Relaxed point defects in LaAl3O6 (C2/c)

Each is one defect in a periodic cell, named by the atoms that it adds and removes. Nearby atoms may have rearranged, and its site needn't be the most stable one. Unless it was free, the lattice is the bulk crystal's, which may come from another functional.

Sb in place of one Al atom (Al23La8O48Sb, charge -1, atomic moments summing to 0.5 μB), loosely relaxed in r2SCAN:
80
Lattice="-10.7848 0 0.0197 -3.0137 8.8877 5.4524 3.0137 8.8877 -5.4524" pbc="T T T"
Al -0.7 8.34 -4.523
O -7.202 8.27 -4.372
La 2.169 10.5 -4.201
Al -8.527 7.18 -3.992
O 0.827 8.124 -3.663
Al -5.605 8.431 -3.628
O -1.94 8.237 -3.234
O 0.467 11.486 -2.966
O -5.014 6.978 -2.887
O -8.188 6.424 -2.491
O -2.809 10.714 -2.537
O -0.413 5.07 -2.327
O -5.864 9.533 -2.284
O -0.456 13.973 -2.289
O -3.299 5.158 -1.998
O -3.163 14.141 -1.853
Al -7.597 4.946 -1.774
Al -2.183 9.24 -1.784
O -8.592 9.761 -1.807
Al -7.495 13.854 -1.631
Al -4.654 6.12 -1.454
Al 0.738 10.673 -1.468
Al -4.603 15.026 -1.445
La -4.549 2.771 -1.263
Al -1.764 5.147 -1.159
La -10.011 7.313 -1.224
O -0.557 9.541 -1.172
La -4.457 11.68 -1.184
O -5.974 5.047 -1.072
O -5.868 13.911 -0.971
Al -1.655 13.901 -0.964
Al -7.07 9.485 -0.948
O -1.517 6.843 -0.653
O -3.187 0.632 -0.309
O -8.537 5.049 -0.235
O -3.166 9.438 -0.247
O -8.59 13.883 -0.206
O -6.358 10.815 -0.072
O -6.36 1.868 -0.046
O -0.973 15.207 -0.027
O -4.374 15.91 0.002
O -9.815 2.601 0.111
O -4.411 6.915 0.056
O -9.905 11.423 0.086
O -2.19 4.005 0.183
O -2.254 12.715 0.238
O -7.589 8.32 0.312
O -7.559 17.192 0.367
Al -9.121 3.927 1.033
Al -3.677 8.215 0.969
Al -9.197 12.715 1.019
O -4.801 3.774 1.09
O -10.256 8.215 1.059
O -4.828 12.682 1.125
La -6.275 6.018 1.22
La -0.889 10.262 1.225
La -6.252 15.071 1.228
Sb -0.777 6.446 1.344
Al -6.179 11.617 1.436
Al -6.139 2.682 1.456
Al -3.162 4.066 1.742
O -2.134 8.014 1.835
Al -8.648 8.349 1.797
O -7.688 12.372 1.849
Al -3.195 12.818 1.785
O -7.58 3.604 1.859
O -4.863 8.218 2.33
O -10.401 12.727 2.335
O -10.316 3.925 2.395
O -8.007 6.892 2.515
O -2.57 11.371 2.523
O -5.801 10.786 2.889
O -8.879 9.458 3.161
O -10.855 6.638 3.331
Al -5.158 9.368 3.643
O -11.611 9.688 3.709
Al -13.012 10.656 4.063
La -12.92 7.29 4.205
O -3.57 9.572 4.394
Al -10.065 9.414 4.506

Sb in place of one Al atom (Al23La8O48Sb, charge +1, atomic moments summing to 0.8 μB), loosely relaxed in r2SCAN:
80
Lattice="-10.7848 0 0.0197 -3.0137 8.8877 5.4524 3.0137 8.8877 -5.4524" pbc="T T T"
O -7.134 8.21 -4.474
Al -0.71 8.356 -4.522
Al 2.284 7.177 -4.13
La 2.071 10.41 -4.147
O 0.869 8.143 -3.748
Al -5.558 8.361 -3.67
O -1.795 8.248 -3.073
O -4.941 6.935 -2.868
O 0.382 11.382 -2.845
O -7.423 12.431 -2.733
O -8.184 6.395 -2.633
O -2.861 10.789 -2.643
O -0.588 5.101 -2.401
O -5.894 9.473 -2.321
Al -7.51 5.008 -1.844
Al -2.178 9.428 -1.788
O -3.261 5.154 -1.722
O -8.646 9.577 -1.741
O -3.258 14.017 -1.727
Al -7.689 13.83 -1.607
La -4.63 2.822 -1.364
Al -4.632 6.178 -1.361
La 0.737 7.268 -1.417
Al -4.67 14.997 -1.382
Al -10.014 10.598 -1.341
La -4.609 11.602 -1.288
Al -1.688 4.958 -0.961
O -0.614 9.588 -0.987
Al -1.672 13.856 -0.958
O -6.062 14.021 -0.968
O -6.022 5.204 -0.935
Al -7.064 9.392 -0.948
O -8.764 5.086 -0.564
O -3.252 0.664 -0.31
O -3.273 9.577 -0.332
O -8.795 14.036 -0.241
O -1.048 15.281 -0.167
O -6.45 1.951 -0.137
O -0.983 6.297 -0.095
O -6.436 10.783 -0.091
O -4.277 7.025 0.088
O -9.722 11.429 0.126
O -4.385 15.896 0.056
O -9.834 2.58 0.198
O -2.064 3.797 0.358
O -7.414 8.246 0.373
O -2.029 12.718 0.365
O -7.433 17.155 0.374
Al -3.658 8.403 0.948
O -4.79 3.757 0.998
O -10.125 8.149 0.997
O -4.738 12.594 0.988
Al -9.1 12.805 0.993
Sb -9.362 4.221 1.086
La -0.746 10.53 1.346
Al -6.178 2.75 1.35
La -5.987 6.161 1.44
Al -11.502 7.154 1.39
Al -6.141 11.618 1.375
La -6.122 14.978 1.388
O -2.093 8.179 1.734
O -7.518 12.623 1.747
O -7.611 3.726 1.765
Al -3.204 3.916 1.773
Al -8.551 8.324 1.773
Al -3.17 12.828 1.769
O -4.795 8.269 2.368
O -10.192 12.673 2.401
O -7.964 6.859 2.544
O -2.513 11.462 2.63
O -11.253 6.269 2.851
O -5.849 10.807 2.858
O -3.587 5.095 3.051
O -8.904 9.442 3.121
Al -5.196 9.423 3.673
O -11.631 9.65 3.755
La -13.032 7.279 4.09
Al -13.019 10.638 4.121
O -3.613 9.616 4.429
Al -10.052 9.401 4.514

Sb in place of one Al atom (Al23La8O48Sb, charge +2), relaxed in HSE06:
80
Lattice="-10.7848 0 0.0197 -3.0137 8.8877 5.4524 3.0137 8.8877 -5.4524" pbc="T T T"
O -4.425 8.295 -5.055
O -7.165 8.184 -4.456
Al -0.728 8.315 -4.535
La 1.927 10.333 -4.235
Al -8.501 7.134 -4.05
O 0.853 8.113 -3.766
Al -5.578 8.365 -3.664
O -1.768 8.206 -3.051
O -7.442 12.78 -3.032
O -4.993 6.904 -2.892
O 0.423 11.434 -2.842
O -2.808 10.775 -2.631
O -8.279 6.415 -2.514
O -0.561 5.112 -2.349
O -5.87 9.486 -2.326
Al -7.533 5.03 -1.82
Al -2.158 9.406 -1.793
O -8.631 9.627 -1.79
O -3.264 5.185 -1.731
O -3.256 14.055 -1.747
Al -7.649 13.958 -1.639
La -4.637 2.839 -1.359
Al -4.66 6.181 -1.375
La 0.626 7.337 -1.421
Al -4.693 15.001 -1.417
Al -9.992 10.631 -1.348
La -4.449 11.62 -1.155
Al -7.054 9.441 -0.97
O -0.591 9.602 -1.014
Al -1.692 13.843 -0.956
O -6.043 13.984 -0.975
Al -1.702 4.979 -0.942
O -6.056 5.215 -0.911
O -8.79 5.089 -0.404
O -3.224 0.654 -0.285
O -3.239 9.57 -0.328
O -8.775 14.023 -0.289
O -6.487 1.986 -0.145
O -6.414 10.857 -0.149
O -1.01 15.174 -0.076
O -0.953 6.259 -0.015
O -4.443 15.909 0.02
O -4.294 7.036 0.064
O -9.758 11.449 0.135
O -9.86 2.43 0.182
O -2.111 3.776 0.319
O -2.152 12.665 0.313
O -7.409 8.322 0.382
Al -3.665 8.391 0.938
O -4.789 3.759 0.996
Sb -9.223 3.966 1.018
O -10.14 8.207 0.975
Al -9.126 12.833 0.979
O -4.78 12.621 1.069
La -0.766 10.536 1.329
Al -6.123 2.706 1.363
La -5.981 6.195 1.439
Al -11.5 7.208 1.42
Al -6.197 11.631 1.365
La -6.164 14.978 1.37
O -2.121 8.188 1.744
O -7.575 3.661 1.849
Al -3.206 3.938 1.767
Al -8.56 8.334 1.765
O -7.565 12.634 1.767
Al -3.197 12.837 1.81
O -4.831 8.248 2.34
O -10.247 12.748 2.377
O -8.015 6.812 2.483
O -2.504 11.475 2.64
O -5.927 10.774 2.831
O -11.209 6.449 2.933
O -3.6 5.116 3.049
O -8.884 9.419 3.149
Al -5.242 9.405 3.632
O -11.622 9.628 3.72
Al -2.258 10.547 4.041
La -2.3 7.25 4.09
O -3.647 9.561 4.374
Al -10.057 9.399 4.514

Sb in place of one Al atom (Al23La8O48Sb, charge +1, atomic moments summing to 0.8 μB), relaxed in HSE06:
80
Lattice="-10.7848 0 0.0197 -3.0137 8.8877 5.4524 3.0137 8.8877 -5.4524" pbc="T T T"
O -7.135 8.205 -4.472
Al -0.71 8.347 -4.52
Al 2.281 7.175 -4.128
La 2.071 10.406 -4.147
O 0.869 8.143 -3.743
Al -5.559 8.354 -3.666
O -1.795 8.257 -3.073
O -4.928 6.934 -2.868
O 0.4 11.381 -2.85
O -7.407 12.446 -2.75
O -8.205 6.394 -2.625
O -2.872 10.795 -2.637
O -0.585 5.091 -2.4
O -5.899 9.468 -2.322
Al -7.514 5.013 -1.843
Al -2.179 9.435 -1.79
O -3.258 5.16 -1.724
O -8.647 9.58 -1.747
O -3.252 14.023 -1.732
Al -7.68 13.84 -1.619
La -4.633 2.829 -1.363
Al -4.633 6.177 -1.359
La 0.729 7.278 -1.416
Al -4.666 14.997 -1.38
Al -10.015 10.598 -1.342
La -4.614 11.607 -1.292
Al -1.686 4.968 -0.96
O -0.619 9.599 -0.982
Al -1.672 13.861 -0.956
O -6.061 14.031 -0.961
O -6.028 5.213 -0.931
Al -7.068 9.399 -0.948
O -8.767 5.068 -0.557
O -3.249 0.653 -0.307
O -3.278 9.572 -0.336
O -8.786 14.024 -0.251
O -1.034 15.282 -0.169
O -6.437 1.954 -0.139
O -0.976 6.311 -0.106
O -6.422 10.78 -0.092
O -4.288 7.023 0.094
O -9.735 11.423 0.13
O -4.392 15.887 0.066
O -9.847 2.567 0.203
O -2.063 3.807 0.356
O -7.419 8.253 0.371
O -2.029 12.725 0.367
O -7.44 17.164 0.374
Al -3.657 8.399 0.947
O -4.783 3.753 0.993
O -10.123 8.144 0.993
O -4.732 12.582 0.983
Al -9.096 12.798 0.987
Sb -9.358 4.2 1.081
Al -6.169 2.749 1.351
La -5.983 6.16 1.441
Al -11.504 7.155 1.387
La -11.529 10.53 1.374
Al -6.139 11.617 1.376
La -6.126 14.976 1.388
O -2.096 8.175 1.74
O -7.517 12.618 1.749
O -7.614 3.713 1.761
Al -3.2 3.911 1.773
Al -8.551 8.318 1.776
Al -3.168 12.817 1.772
O -4.798 8.275 2.365
O -10.183 12.685 2.4
O -7.94 6.865 2.546
O -2.501 11.454 2.628
O -11.268 6.279 2.853
O -5.866 10.812 2.865
O -3.59 5.088 3.05
O -8.912 9.439 3.118
Al -5.201 9.429 3.67
O -11.632 9.651 3.754
La -13.03 7.278 4.096
Al -13.025 10.629 4.12
O -3.622 9.616 4.435
Al -10.054 9.41 4.516

Sb in place of one Al atom (Al23La8O48Sb), loosely relaxed in HSE06:
80
Lattice="-10.7848 0 0.0197 -3.0137 8.8877 5.4524 3.0137 8.8877 -5.4524" pbc="T T T"
O -4.365 8.271 -5.051
O -7.081 8.168 -4.577
Al -0.711 8.398 -4.515
Al 2.268 7.239 -4.229
La -8.404 10.491 -3.872
O 0.9 8.239 -3.785
Al -5.556 8.312 -3.696
O -1.748 8.338 -3.032
O -4.869 6.982 -2.802
O 0.458 11.357 -2.831
O -8.169 6.443 -2.745
O -3.024 10.818 -2.668
O -0.72 5.05 -2.478
O -7.301 12.29 -2.503
O -6.097 9.443 -2.406
Al -7.499 5.073 -1.913
Al -2.257 9.509 -1.769
O -3.332 5.092 -1.671
O -3.295 13.962 -1.675
O -8.733 9.48 -1.604
Al -7.697 13.795 -1.635
La 0.694 7.24 -1.518
La -4.904 11.662 -1.495
La -4.719 2.831 -1.448
Al -4.64 6.192 -1.294
Al 0.719 10.587 -1.313
Al -4.638 15.018 -1.287
Al -1.726 4.941 -0.961
O -6.08 5.296 -0.892
Al -7.114 9.302 -0.897
O -0.727 9.709 -0.897
Al -1.691 13.845 -0.936
O -6.101 14.134 -0.933
O -8.855 5.016 -0.818
O -3.411 9.545 -0.39
O -8.833 14.041 -0.281
O -1.107 15.352 -0.263
O -6.485 1.965 -0.179
O -1.072 6.38 -0.231
O -6.414 10.641 -0.044
O -9.757 2.653 0.238
O -4.266 6.986 0.182
O -9.705 11.405 0.166
O -4.315 15.81 0.206
O -1.973 3.856 0.424
O -7.388 8.142 0.411
O -1.908 12.777 0.456
O -4.737 3.675 0.932
O -10.086 8.011 0.927
Al -3.651 8.428 0.947
O -4.683 12.501 0.855
Al -9.045 12.807 0.948
Sb -9.367 4.425 0.974
Al -6.198 2.785 1.299
Al -0.733 7.096 1.295
Al -6.076 11.572 1.349
La -5.967 6.137 1.521
La -11.456 10.521 1.475
La -6.081 14.937 1.454
O -7.56 3.891 1.612
O -7.432 12.639 1.646
O -2.047 8.208 1.683
Al -3.169 12.774 1.731
Al -3.179 3.86 1.761
Al -8.568 8.278 1.776
O -4.696 8.327 2.442
O -10.028 12.692 2.432
O -2.503 11.439 2.644
O -7.832 6.993 2.694
O -11.361 6.191 2.786
O -5.854 10.852 2.884
O -3.663 5.035 3.025
O -9.097 9.474 3.013
Al -5.214 9.474 3.739
O -11.725 9.618 3.83
La -2.302 7.284 3.987
Al -13.072 10.684 4.192
Al -10.111 9.406 4.525
O -3.697 9.748 4.588
O -6.465 9.493 5.03

F in place of one O atom (Al24FLa8O47, charge -1), loosely relaxed in r2SCAN:
80
Lattice="-10.7848 0 0.0197 -3.0137 8.8877 5.4524 3.0137 8.8877 -5.4524" pbc="T T T"
Al -0.738 8.315 -4.491
O -7.16 8.209 -4.434
Al 2.251 7.168 -4.125
La -8.517 10.499 -4.073
O 0.845 8.108 -3.721
Al -5.584 8.412 -3.66
O -1.846 8.283 -3.088
O 0.306 11.202 -2.999
O -4.912 7.066 -2.793
O -8.181 6.358 -2.644
O -2.827 10.817 -2.577
O -6.004 9.586 -2.389
O -0.436 5.025 -2.321
O -0.439 13.814 -2.313
F -8.2 12.119 -1.959
Al -7.549 13.757 -1.924
Al -7.513 4.984 -1.817
O -3.188 5.179 -1.82
Al -2.182 9.403 -1.764
O -3.189 14.052 -1.778
O -8.689 9.529 -1.692
La -4.622 2.82 -1.363
Al -4.544 6.178 -1.368
Al 0.75 10.632 -1.418
Al -4.602 14.995 -1.37
La -9.97 7.23 -1.322
La -4.618 11.672 -1.346
O -5.921 5.139 -1.068
O -5.984 13.94 -1.072
Al -1.641 4.967 -0.98
O -0.627 9.617 -0.956
Al -1.628 13.832 -0.975
Al -7.092 9.416 -0.938
O -8.537 5.158 -0.364
O -3.327 9.473 -0.357
O -1.076 6.404 -0.167
O -8.575 14.139 -0.19
O -1.013 15.256 -0.168
O -6.368 1.873 -0.086
O -6.351 10.709 -0.04
O -9.774 2.662 0.143
O -9.807 11.505 0.071
O -4.419 15.797 0.14
O -4.333 6.928 0.161
O -2.069 3.829 0.338
O -7.511 17.156 0.338
O -7.471 8.233 0.351
O -2.051 12.721 0.351
Al -9.086 12.84 0.93
O -4.771 3.756 0.98
Al -9.147 4.127 1
O -10.144 8.134 1.028
Al -3.698 8.342 0.975
O -4.745 12.625 1
La -6.356 14.921 1.207
La -6.246 6.045 1.273
Al -6.133 2.729 1.383
Al -0.751 7.128 1.354
La -11.51 10.517 1.378
Al -6.099 11.597 1.402
O -7.524 3.714 1.725
O -7.528 12.549 1.728
Al -3.186 3.851 1.758
O -2.12 8.155 1.756
Al -8.573 8.356 1.792
Al -3.164 12.811 1.771
O -4.814 8.283 2.382
O -10.197 12.687 2.364
O -2.552 11.381 2.566
O -7.886 7.019 2.656
O -11.301 6.323 2.878
O -5.811 10.829 2.908
O -8.984 9.537 3.064
Al -5.202 9.397 3.701
O -11.655 9.665 3.763
La -12.961 7.269 4.148
Al -13.043 10.675 4.126
Al -10.078 9.427 4.505
O -3.636 9.651 4.493
O -6.359 9.434 5.08

F in place of one O atom (Al24FLa8O47, atomic moments summing to 0.4 μB), loosely relaxed in r2SCAN:
80
Lattice="-10.7848 0 0.0197 -3.0137 8.8877 5.4524 3.0137 8.8877 -5.4524" pbc="T T T"
O -7.155 8.221 -4.46
Al -0.711 8.299 -4.492
La 2.119 10.449 -4.168
Al 2.267 7.173 -4.123
O 0.856 8.108 -3.69
Al -5.573 8.404 -3.674
O -1.85 8.234 -3.102
O 0.302 11.279 -2.939
O -4.904 7.038 -2.819
O -8.134 6.363 -2.659
O -2.825 10.778 -2.599
O -5.94 9.548 -2.359
O -0.448 5.031 -2.327
O -0.481 13.904 -2.325
F -7.94 12.271 -2.24
Al -7.471 4.978 -1.858
O -3.175 5.194 -1.804
Al -2.176 9.375 -1.777
O -3.231 14.012 -1.782
O -8.663 9.579 -1.746
Al -7.717 13.852 -1.583
Al -4.55 6.181 -1.377
Al 0.738 10.598 -1.41
Al -4.638 14.979 -1.393
La -4.588 2.835 -1.321
La -9.92 7.214 -1.292
La -4.583 11.615 -1.304
O -5.905 5.127 -1.068
O -6.047 13.976 -1.059
Al -1.634 4.963 -0.966
Al -7.082 9.427 -0.962
O -0.614 9.562 -0.971
Al -1.664 13.851 -0.97
O -8.518 5.121 -0.445
O -3.253 0.585 -0.31
O -3.303 9.49 -0.348
O -1.072 15.29 -0.168
O -6.39 1.927 -0.106
O -1.032 6.375 -0.146
O -6.38 10.74 -0.053
O -8.693 14.129 -0.113
O -4.315 6.943 0.14
O -9.765 11.487 0.054
O -4.382 15.813 0.095
O -9.866 2.655 0.159
O -2.124 3.819 0.337
O -7.493 8.241 0.322
O -2.057 12.717 0.344
O -7.465 17.17 0.349
Al -9.085 4.084 0.842
O -4.822 3.787 1.031
Al -3.681 8.344 0.964
O -4.75 12.634 1.01
Al -9.102 12.797 0.993
O -10.145 8.131 1.063
La -6.185 6.08 1.3
La -6.23 14.983 1.312
Al -6.177 2.731 1.395
Al -11.52 7.105 1.396
La -11.514 10.495 1.371
Al -6.117 11.609 1.401
O -7.626 3.648 1.766
Al -3.221 3.898 1.781
O -2.109 8.145 1.75
Al -8.56 8.365 1.792
O -7.532 12.564 1.763
Al -3.16 12.81 1.774
O -4.817 8.243 2.37
O -10.224 12.634 2.374
O -7.881 7.001 2.627
O -2.543 11.382 2.566
O -11.335 6.246 2.88
O -5.824 10.805 2.889
O -8.942 9.527 3.088
Al -5.205 9.384 3.675
O -11.642 9.677 3.765
La -2.279 7.316 4.08
Al -13.04 10.667 4.121
O -3.621 9.608 4.432
Al -10.061 9.438 4.508

F in place of one O atom (Al24FLa8O47, charge +1), loosely relaxed in r2SCAN:
80
Lattice="-10.7848 0 0.0197 -3.0137 8.8877 5.4524 3.0137 8.8877 -5.4524" pbc="T T T"
O -4.358 8.453 -5.018
O -7.093 8.2 -4.488
Al -0.699 8.299 -4.479
Al -8.484 7.205 -4.093
La 2.178 10.479 -4.134
O 0.894 8.17 -3.72
Al -5.538 8.414 -3.65
O -1.801 8.165 -3.052
O 0.353 11.307 -2.912
O -4.86 7.025 -2.829
O -8.118 6.473 -2.591
O -2.836 10.692 -2.63
F -7.728 12.34 -2.413
O -0.445 5.048 -2.337
O -5.939 9.53 -2.323
O -0.502 13.902 -2.339
Al -7.442 5.042 -1.911
Al -2.178 9.328 -1.764
O -3.222 14.056 -1.808
O -3.164 5.176 -1.743
O -8.65 9.595 -1.73
Al -7.673 13.856 -1.584
La -4.677 2.865 -1.378
Al -4.538 6.187 -1.364
Al 0.741 10.594 -1.399
Al -4.627 15.004 -1.369
La -9.956 7.276 -1.315
La -4.57 11.614 -1.264
O -5.897 5.139 -1.073
O -0.607 9.548 -0.984
Al -1.681 13.841 -0.969
O -6.025 13.997 -1.029
Al -1.595 4.961 -0.941
Al -7.085 9.423 -0.929
O -8.463 4.944 -0.484
O -3.4 0.599 -0.318
O -3.273 9.497 -0.316
O -8.725 14.111 -0.182
O -6.909 2.285 -0.134
O -0.977 6.382 -0.135
O -1.044 15.219 -0.101
O -6.385 10.75 -0.039
O -9.814 2.5 0.096
O -4.366 6.977 0.142
O -9.768 11.474 0.065
O -4.308 15.771 0.14
Al -8.405 3.441 0.346
O -2.116 12.671 0.312
O -2.021 3.839 0.39
O -7.535 8.268 0.382
O -4.76 3.68 0.975
Al -3.728 8.358 0.988
O -4.776 12.646 1.034
Al -9.115 12.815 0.961
O -10.182 8.221 1.116
La -6.243 6.169 1.311
La -0.795 10.519 1.309
Al -6.137 2.751 1.448
Al -11.533 7.143 1.404
Al -6.14 11.622 1.413
La -6.128 14.97 1.369
Al -3.182 3.898 1.771
O -2.17 8.096 1.772
O -7.547 12.601 1.752
Al -3.181 12.807 1.78
O -7.594 3.672 1.874
Al -8.607 8.446 1.867
O -10.244 12.696 2.328
O -4.915 8.27 2.352
O -2.627 11.341 2.551
O -7.927 7.075 2.689
O -11.276 6.209 2.826
O -5.892 10.825 2.912
O -8.967 9.636 3.192
Al -5.312 9.378 3.695
O -11.721 9.588 3.703
Al -2.367 10.534 4.039
La -2.294 7.193 4.076
Al -10.175 9.541 4.526
O -3.729 9.539 4.461

F in place of one O atom (Al24FLa8O47, charge +1), loosely relaxed in HSE06:
80
Lattice="-10.7848 0 0.0197 -3.0137 8.8877 5.4524 3.0137 8.8877 -5.4524" pbc="T T T"
O -4.36 8.461 -5.016
O -7.09 8.191 -4.493
Al -0.695 8.299 -4.486
Al -8.484 7.204 -4.096
La 2.175 10.465 -4.127
O 0.894 8.168 -3.719
Al -5.538 8.407 -3.649
O -1.791 8.175 -3.054
O 0.369 11.302 -2.918
O -4.844 7.025 -2.831
O -8.136 6.471 -2.589
O -2.846 10.693 -2.624
F -7.722 12.352 -2.407
O -0.452 5.038 -2.339
O -5.947 9.524 -2.325
O -0.51 13.895 -2.341
Al -7.445 5.047 -1.906
Al -2.175 9.333 -1.764
O -3.222 14.061 -1.812
O -3.161 5.179 -1.744
O -8.654 9.593 -1.731
Al -7.677 13.868 -1.578
La -4.687 2.87 -1.381
Al -4.537 6.187 -1.363
Al 0.743 10.598 -1.398
Al -4.628 15.004 -1.363
La -9.961 7.283 -1.322
La -4.569 11.611 -1.267
O -5.897 5.143 -1.071
O -0.607 9.557 -0.979
Al -1.684 13.846 -0.968
O -6.031 14.006 -1.02
Al -1.594 4.969 -0.937
Al -7.089 9.428 -0.929
O -8.469 4.931 -0.486
O -3.403 0.594 -0.327
O -3.277 9.493 -0.322
O -8.728 14.11 -0.176
O -6.901 2.287 -0.133
O -0.956 6.385 -0.138
O -1.034 15.223 -0.109
O -6.373 10.75 -0.047
O -9.816 2.492 0.105
O -4.375 6.976 0.146
O -9.783 11.468 0.073
O -4.319 15.771 0.147
Al -8.407 3.435 0.345
O -2.115 12.675 0.314
O -2.021 3.841 0.387
O -7.533 8.275 0.384
O -4.755 3.667 0.969
Al -3.723 8.355 0.984
O -4.775 12.635 1.026
Al -9.116 12.807 0.96
O -10.176 8.22 1.111
La -6.243 6.177 1.31
La -0.794 10.52 1.309
Al -11.528 7.146 1.403
Al -6.143 11.62 1.409
La -6.119 14.964 1.379
Al -6.134 2.748 1.451
Al -3.179 3.889 1.771
O -2.169 8.092 1.771
O -7.551 12.594 1.756
Al -3.184 12.798 1.779
O -7.595 3.661 1.871
Al -8.604 8.436 1.871
O -10.24 12.706 2.329
O -4.908 8.281 2.35
O -2.611 11.338 2.549
O -7.914 7.07 2.689
O -11.286 6.218 2.832
O -5.91 10.831 2.914
O -8.973 9.63 3.193
Al -5.311 9.388 3.691
O -11.719 9.592 3.696
Al -2.366 10.532 4.041
La -2.296 7.199 4.069
Al -10.179 9.544 4.527
O -3.734 9.552 4.469

F in place of one O atom (Al24FLa8O47, atomic moments summing to 0.4 μB), relaxed in HSE06:
80
Lattice="-10.7848 0 0.0197 -3.0137 8.8877 5.4524 3.0137 8.8877 -5.4524" pbc="T T T"
O -7.156 8.218 -4.464
Al -0.713 8.298 -4.493
La 2.114 10.436 -4.168
Al 2.264 7.174 -4.125
O 0.852 8.103 -3.688
Al -5.576 8.394 -3.672
O -1.851 8.246 -3.104
O 0.321 11.276 -2.943
O -4.893 7.035 -2.82
O -8.148 6.367 -2.657
O -2.838 10.783 -2.594
O -5.948 9.54 -2.36
O -0.449 5.023 -2.326
O -0.488 13.896 -2.327
F -7.923 12.282 -2.239
Al -7.471 4.986 -1.862
O -3.172 5.202 -1.804
Al -2.175 9.384 -1.779
O -8.662 9.577 -1.751
O -3.232 14.018 -1.785
Al -7.718 13.865 -1.578
Al -4.552 6.181 -1.373
Al 0.742 10.598 -1.41
Al -4.636 14.983 -1.389
La -4.596 2.839 -1.323
La -9.92 7.215 -1.298
La -4.586 11.623 -1.307
O -5.908 5.131 -1.065
O -6.05 13.987 -1.054
Al -1.632 4.972 -0.964
Al -7.085 9.431 -0.958
O -0.616 9.574 -0.967
Al -1.667 13.856 -0.969
O -8.522 5.116 -0.452
O -3.303 9.487 -0.351
O -3.257 0.578 -0.313
O -1.012 6.379 -0.151
O -1.062 15.294 -0.174
O -6.377 1.922 -0.109
O -6.366 10.739 -0.055
O -8.692 14.126 -0.107
O -4.329 6.945 0.144
O -9.775 11.477 0.063
O -4.395 15.813 0.102
O -9.882 2.644 0.169
O -2.123 3.826 0.336
O -7.492 8.243 0.324
O -2.058 12.726 0.346
O -7.471 17.174 0.351
Al -9.076 4.068 0.827
O -4.817 3.778 1.025
Al -3.678 8.342 0.962
O -4.747 12.622 1.005
Al -9.1 12.788 0.991
O -10.139 8.127 1.054
La -6.17 6.072 1.306
La -6.227 14.981 1.311
Al -6.175 2.729 1.392
Al -11.516 7.106 1.394
La -11.506 10.502 1.378
Al -6.117 11.607 1.401
O -7.626 3.642 1.766
Al -3.22 3.89 1.782
O -2.106 8.144 1.752
Al -8.56 8.354 1.795
O -7.532 12.56 1.766
Al -3.161 12.802 1.775
O -4.809 8.256 2.371
O -10.222 12.642 2.372
O -7.865 6.996 2.623
O -2.531 11.38 2.565
O -11.345 6.254 2.884
O -5.842 10.809 2.895
O -8.95 9.515 3.088
Al -5.208 9.392 3.675
O -11.645 9.68 3.761
La -2.283 7.316 4.077
Al -13.045 10.665 4.124
O -3.627 9.612 4.439
Al -10.066 9.441 4.509

F in place of one O atom (Al24FLa8O47, charge -1), relaxed in HSE06:
80
Lattice="-10.7848 0 0.0197 -3.0137 8.8877 5.4524 3.0137 8.8877 -5.4524" pbc="T T T"
Al -0.769 8.266 -4.486
O -7.203 8.262 -4.37
La 2.156 10.44 -4.158
Al 2.241 7.155 -4.133
O 0.817 8.06 -3.696
Al -5.605 8.432 -3.633
O -1.827 8.311 -3.064
O 0.302 11.23 -2.99
O -8.201 6.304 -2.679
O -4.819 7.176 -2.729
O -2.782 10.837 -2.53
O -5.981 9.625 -2.368
O -0.425 4.998 -2.287
O -0.477 13.834 -2.315
F -8.148 12.282 -2.085
Al -7.486 4.988 -1.82
O -3.199 5.158 -1.834
O -3.213 14.048 -1.753
Al -2.146 9.408 -1.738
O -8.682 9.603 -1.709
La -4.686 2.855 -1.401
Al 0.751 10.683 -1.409
Al -4.645 14.975 -1.373
Al -4.499 6.217 -1.349
La -9.954 7.231 -1.32
La -4.587 11.631 -1.322
O -6.047 13.906 -1.194
O -5.905 5.206 -1.073
Al -1.65 4.988 -0.981
Al -1.638 13.868 -0.959
Al -7.099 9.44 -0.941
O -0.593 9.636 -0.924
O -8.529 5.122 -0.413
O -3.289 9.472 -0.326
O -1.075 6.438 -0.188
O -1.043 15.333 -0.216
O -6.3 1.81 -0.052
O -6.314 10.681 -0.018
O -9.802 2.588 0.132
O -9.847 11.609 0.056
O -4.553 15.799 0.132
O -4.263 6.903 0.203
O -7.52 8.226 0.311
O -7.585 17.149 0.309
O -2.031 3.871 0.372
O -2.027 12.779 0.395
O -8.881 14.447 0.352
Al -9.025 4.011 0.852
O -4.745 3.756 0.957
Al -3.686 8.346 1.008
O -4.741 12.622 0.99
Al -9.164 12.875 1.039
O -10.164 8.119 1.051
La -6.541 14.883 1.136
La -6.159 6.055 1.315
Al -6.064 2.693 1.401
Al -0.796 7.14 1.356
La -11.499 10.517 1.389
Al -6.091 11.592 1.41
O -7.482 3.649 1.692
O -7.541 12.532 1.68
Al -3.174 3.879 1.767
O -2.135 8.15 1.829
Al -8.578 8.329 1.783
Al -3.166 12.811 1.79
O -4.913 8.312 2.314
O -2.557 11.353 2.548
O -10.163 12.557 2.513
O -7.893 6.972 2.622
O -11.292 6.197 2.808
Al -10.236 4.809 2.913
O -5.848 10.854 2.942
O -8.961 9.5 3.069
Al -5.228 9.385 3.686
O -11.621 9.678 3.739
Al -2.269 10.615 4.078
La -12.817 7.164 4.284
Al -10.064 9.422 4.502
O -3.65 9.61 4.454
O -6.316 9.389 5.113
